Relaxed structures: R-3m CdCl2(0001) on P-3m1 Ag2BaS2(0001)

4 cells of CdCl2(0001) on 3 of Ag2BaS2(0001), with [11-20] along [1-100]; the film is strained by −1.8% and −1.8% in the plane and +2.1% along its normal. The learned potential PET-MAD placed the film on the substrate, for up to three pairs of terminations. DFT then relaxed up to 6 Å on each side of the interface, with the rest of the substrate held and the rest of the film rigid, and the same atoms of each slab alone.

The interface (24 Ag, 12 Ba, 16 Cd, 32 Cl and 24 S atoms), relaxed in r2SCAN+rVV10:
108
Lattice="0 7.5389 0 -6.5289 -3.7695 0 0 0 64" pbc="T T F"
Ag -6.527 1.256 7.015
Ag -2.175 1.256 7.015
Ag -4.351 5.025 7.015
S -6.527 -1.257 7.488
S -4.351 2.513 7.488
S -2.175 6.282 7.488
Ba -4.35 0 9.417
Ba -6.527 3.77 9.417
Ba -2.174 3.77 9.417
S -6.526 1.255 11.26
S -2.174 1.255 11.26
S -4.35 5.025 11.26
Ag -2.176 -1.256 12.144
Ag -4.353 2.513 12.144
Ag 0 2.513 12.144
Ag -4.353 -2.513 13.924
Ag -2.176 1.256 13.924
Ag 0 5.026 13.924
S -2.176 -1.256 14.792
S -4.353 2.513 14.792
S 0 2.513 14.792
Ba -4.353 0 16.635
Ba 0 0 16.635
Ba -2.176 3.769 16.635
S -4.353 -2.513 18.479
S -2.176 1.256 18.479
S 0 5.026 18.479
Ag -2.176 -1.256 19.347
Ag -4.353 2.513 19.347
Ag 0 2.513 19.347
Ag -4.353 -2.513 21.127
Ag -2.176 1.256 21.127
Ag 0 5.026 21.127
S -2.176 -1.256 21.995
S -4.353 2.513 21.995
S 0 2.513 21.995
Ba -4.353 0 23.838
Ba 0 0 23.838
Ba -2.176 3.769 23.838
S -4.353 -2.513 25.681
S -2.176 1.256 25.681
S 0 5.026 25.681
Ag -2.176 -1.256 26.55
Ag -4.353 2.513 26.55
Ag 0 2.513 26.55
Ag -4.353 -2.513 28.33
Ag -2.176 1.256 28.33
Ag 0 5.026 28.33
S -6.526 -1.258 29.197
S -2.176 -1.254 29.197
S -4.354 2.511 29.197
Ba -4.351 0 31.047
Ba -6.528 3.768 31.046
Ba -2.175 3.769 31.035
S -2.175 1.266 32.96
S -4.342 5.021 32.958
S -0.006 5.02 32.961
Ag -4.345 2.518 33.494
Ag -0.005 2.514 33.493
Ag -2.173 6.274 33.493
Cl -5.429 -1.875 36.314
Cl -2.114 -0.046 36.312
Cl -5.358 1.909 36.311
Cl -2.125 3.767 36.275
Cd -6.485 0.01 37.77
Cd -3.196 1.881 37.767
Cd -6.476 3.767 37.806
Cd -3.22 5.638 37.771
Cl -4.3 -0.002 39.233
Cl -1.046 1.886 39.251
Cl -4.291 3.771 39.251
Cl -1.035 5.64 39.251
Cl -6.473 -0.001 42.217
Cl -3.208 1.884 42.217
Cl -6.473 3.769 42.217
Cl -3.208 5.653 42.217
Cd -4.298 -0.001 43.694
Cd -1.033 1.883 43.694
Cd -4.298 3.768 43.694
Cd -1.033 5.653 43.694
Cl -5.386 -1.886 45.17
Cl -2.122 -0.001 45.17
Cl -5.386 1.883 45.17
Cl -2.122 3.768 45.17
Cl -4.296 -0.001 48.13
Cl -1.032 1.884 48.13
Cl -4.296 3.769 48.13
Cl -1.032 5.653 48.13
Cd -5.386 -1.886 49.607
Cd -2.121 -0.001 49.607
Cd -5.386 1.883 49.607
Cd -2.121 3.768 49.607
Cl -6.474 -0.001 51.083
Cl -3.21 1.883 51.083
Cl -6.474 3.768 51.083
Cl -3.21 5.653 51.083
Cl -5.386 -1.887 54.05
Cl -2.122 -0.002 54.05
Cl -5.386 1.883 54.05
Cl -2.122 3.768 54.05
Cd -6.476 -0.004 55.522
Cd -3.212 1.881 55.522
Cd -6.476 3.765 55.522
Cd -3.212 5.65 55.522
Cl -4.301 -0.005 57
Cl -1.037 1.879 57
Cl -4.301 3.764 57
Cl -1.037 5.649 57

The strained slab of R-3m CdCl2(0001) alone (16 Cd and 32 Cl atoms), relaxed in r2SCAN+rVV10:
48
Lattice="0 7.5389 0 -6.5289 -3.7695 0 0 0 34.56" pbc="T T F"
Cl -5.379 -1.881 6.917
Cl -2.113 0.005 6.917
Cl -5.378 1.891 6.919
Cl -2.114 3.774 6.918
Cd -6.466 0.005 8.397
Cd -3.201 1.888 8.4
Cd -6.467 3.774 8.4
Cd -3.202 5.659 8.393
Cl -4.289 0.001 9.871
Cl -1.024 1.889 9.872
Cl -4.289 3.775 9.87
Cl -1.027 5.657 9.87
Cl -6.463 0.004 12.86
Cl -3.198 1.888 12.86
Cl -6.463 3.773 12.86
Cl -3.198 5.658 12.86
Cd -4.288 0.003 14.337
Cd -1.023 1.888 14.337
Cd -4.288 3.772 14.337
Cd -1.023 5.657 14.337
Cl -5.376 -1.882 15.814
Cl -2.112 0.003 15.814
Cl -5.376 1.888 15.814
Cl -2.112 3.773 15.814
Cl -4.286 0.004 18.773
Cl -1.022 1.888 18.773
Cl -4.286 3.773 18.773
Cl -1.022 5.658 18.773
Cd -5.376 -1.882 20.25
Cd -2.111 0.003 20.25
Cd -5.376 1.888 20.25
Cd -2.111 3.772 20.25
Cl -6.465 0.003 21.726
Cl -3.2 1.888 21.726
Cl -6.465 3.773 21.726
Cl -3.2 5.657 21.726
Cl -5.376 -1.882 24.693
Cl -2.112 0.002 24.693
Cl -5.376 1.887 24.693
Cl -2.112 3.772 24.693
Cd -6.466 0 26.165
Cd -3.202 1.885 26.165
Cd -6.466 3.77 26.165
Cd -3.202 5.655 26.165
Cl -4.292 -0.001 27.643
Cl -1.027 1.884 27.643
Cl -4.292 3.768 27.643
Cl -1.027 5.653 27.643
